Relaxed crystal structures

ScSbSe3 (R3m), relaxed in r2SCAN+D4:
{"group": "R3m", "cell": {"a": 3.939, "c": 28.638}, "sites": [["Sc", "3a", 0, 0, 0], ["Sb", "3a", 0, 0, 0.2038], ["Se", "3a", 0, 0, 0.3796], ["Se", "3a", 0, 0, 0.6079], ["Se", "3a", 0, 0, 0.8167]]}

Sb2Te2Se (R3m), relaxed in r2SCAN+D4:
{"group": "R3m", "cell": {"a": 4.205, "c": 30.379}, "sites": [["Sb", "3a", 0, 0, 0], ["Sb", "3a", 0, 0, 0.2002], ["Se", "3a", 0, 0, 0.3811], ["Te", "3a", 0, 0, 0.6012], ["Te", "3a", 0, 0, 0.8101]]}

BiSbTeSe2 (R3m), relaxed in r2SCAN+D4:
{"group": "R3m", "cell": {"a": 4.179, "c": 29.961}, "sites": [["Bi", "3a", 0, 0, 0], ["Sb", "3a", 0, 0, 0.1935], ["Se", "3a", 0, 0, 0.3846], ["Te", "3a", 0, 0, 0.5947], ["Se", "3a", 0, 0, 0.8118]]}

ScSbTe3 (R3m), relaxed in r2SCAN+D4:
{"group": "R3m", "cell": {"a": 4.205, "c": 30.747}, "sites": [["Sc", "3a", 0, 0, 0], ["Sb", "3a", 0, 0, 0.205], ["Te", "3a", 0, 0, 0.3828], ["Te", "3a", 0, 0, 0.6082], ["Te", "3a", 0, 0, 0.8172]]}

BiAsTe3 (R3m), relaxed in r2SCAN+D4:
{"group": "R3m", "cell": {"a": 4.217, "c": 31}, "sites": [["Bi", "3a", 0, 0, 0], ["As", "3a", 0, 0, 0.2069], ["Te", "3a", 0, 0, 0.3918], ["Te", "3a", 0, 0, 0.5979], ["Te", "3a", 0, 0, 0.8255]]}

GaSbTe3 (R3m), relaxed in PBE+D3:
{"group": "R3m", "cell": {"a": 4.129, "c": 29.063}, "sites": [["Ga", "3a", 0, 0, 0], ["Sb", "3a", 0, 0, 0.2017], ["Te", "3a", 0, 0, 0.3817], ["Te", "3a", 0, 0, 0.6041], ["Te", "3a", 0, 0, 0.8068]]}

As2Te2Se (R3m), relaxed in r2SCAN+D4:
{"group": "R3m", "cell": {"a": 3.965, "c": 29.136}, "sites": [["As", "3a", 0, 0, 0], ["As", "3a", 0, 0, 0.204], ["Se", "3a", 0, 0, 0.3805], ["Te", "3a", 0, 0, 0.6036], ["Te", "3a", 0, 0, 0.8151]]}

SbAsTe2Se (R3m), relaxed in r2SCAN+D4:
{"group": "R3m", "cell": {"a": 4.084, "c": 29.86}, "sites": [["Sb", "3a", 0, 0, 0], ["As", "3a", 0, 0, 0.2024], ["Se", "3a", 0, 0, 0.3845], ["Te", "3a", 0, 0, 0.5983], ["Te", "3a", 0, 0, 0.8169]]}

SiTe4 (R-3m), relaxed in PBE+D3:
{"group": "R-3m", "cell": {"a": 4.067, "c": 28.599}, "sites": [["Si", "3a", 0, 0, 0], ["Te", "6c", 0, 0, 0.2014], ["Te", "6c", 0, 0, 0.3881]]}

ScTiAsSe2 (R3m), relaxed in PBE+D3:
{"group": "R3m", "cell": {"a": 3.648, "c": 26.936}, "sites": [["Sc", "3a", 0, 0, 0], ["Ti", "3a", 0, 0, 0.2116], ["Se", "3a", 0, 0, 0.3889], ["As", "3a", 0, 0, 0.6014], ["Se", "3a", 0, 0, 0.8245]]}

SbAsTe2Se (R3m), relaxed in r2SCAN+D4:
{"group": "R3m", "cell": {"a": 4.078, "c": 30.22}, "sites": [["As", "3a", 0, 0, 0], ["Sb", "3a", 0, 0, 0.2186], ["Te", "3a", 0, 0, 0.3845], ["Se", "3a", 0, 0, 0.612], ["Te", "3a", 0, 0, 0.8261]]}
